Relaxed point defects in Mg4SSe3 (I-42m)

Each is one defect in a periodic cell, named by the atoms that it adds and removes. Nearby atoms may have rearranged, and its site needn't be the most stable one. Unless it was free, the lattice is the bulk crystal's, which may come from another functional.

One Mg vacancy (Mg31S8Se24), relaxed in r2SCAN+rVV10:
63
Lattice="-11.7186 0 0 0 -11.7186 0 17.5779 17.5779 11.702" pbc="T T T"
Se -2.9 -8.744 0.02
Se -8.744 -2.914 0.004
S -5.945 -5.957 0.056
S 0.014 -5.823 0.091
S -0.091 -0.093 0.206
Se -8.66 -9.38 0.605
Mg -1.607 -1.648 1.331
Mg -7.173 -1.4 1.321
Mg -1.371 -7.334 1.516
Mg -4.545 -4.53 1.517
Mg 1.439 -4.328 1.509
Mg -4.322 1.415 1.456
Mg -7.231 -7.37 1.611
Se 3.114 0.641 2.323
Mg 0.506 0.133 2.748
Se 0.115 -2.659 2.909
Se 2.896 -5.89 2.951
Se -2.817 -5.763 2.965
Se -5.921 -2.898 2.964
Se -2.841 -0.021 2.967
Se -0.021 2.794 2.987
Se -5.634 2.976 3.023
Mg -1.348 -4.173 4.403
Mg -4.342 -1.501 4.438
Mg 4.46 1.643 4.448
Mg 1.452 4.304 4.448
Mg 4.247 -4.306 4.507
Mg -4.24 4.498 4.513
Mg -1.624 1.638 4.602
Se 0.081 0.027 5.602
S 2.876 -2.897 5.844
S -2.893 -2.897 5.85
Se 5.828 -0.009 5.869
S 2.972 2.957 5.86
Se 0.002 5.896 5.878
Se 5.879 5.927 5.884
S 8.714 3.015 6.013
Mg 10.347 10.256 7.138
Mg 1.517 1.446 7.168
Mg 7.321 1.51 7.346
Mg 4.389 4.379 7.305
Mg 1.566 7.43 7.278
Mg 7.437 7.401 7.305
Mg 4.284 10.11 7.25
Mg 10.22 4.415 7.353
Se 11.728 2.866 8.725
Se 2.984 5.889 8.809
Se 5.868 8.743 8.841
Se 11.665 8.794 8.817
Se 2.914 11.684 8.761
Se 8.841 11.667 8.771
Se 5.839 2.927 8.871
Se 8.77 5.879 8.887
Mg 7.049 10.516 10.117
Mg 13.189 4.378 10.171
Mg 13.123 10.291 10.291
Mg 4.391 13.085 10.297
Mg 10.323 13.123 10.297
Mg 7.221 4.478 10.411
Mg 4.483 7.229 10.426
Mg 10.401 7.179 10.36
Se 14.474 14.473 11.66
S 11.917 17.532 11.685
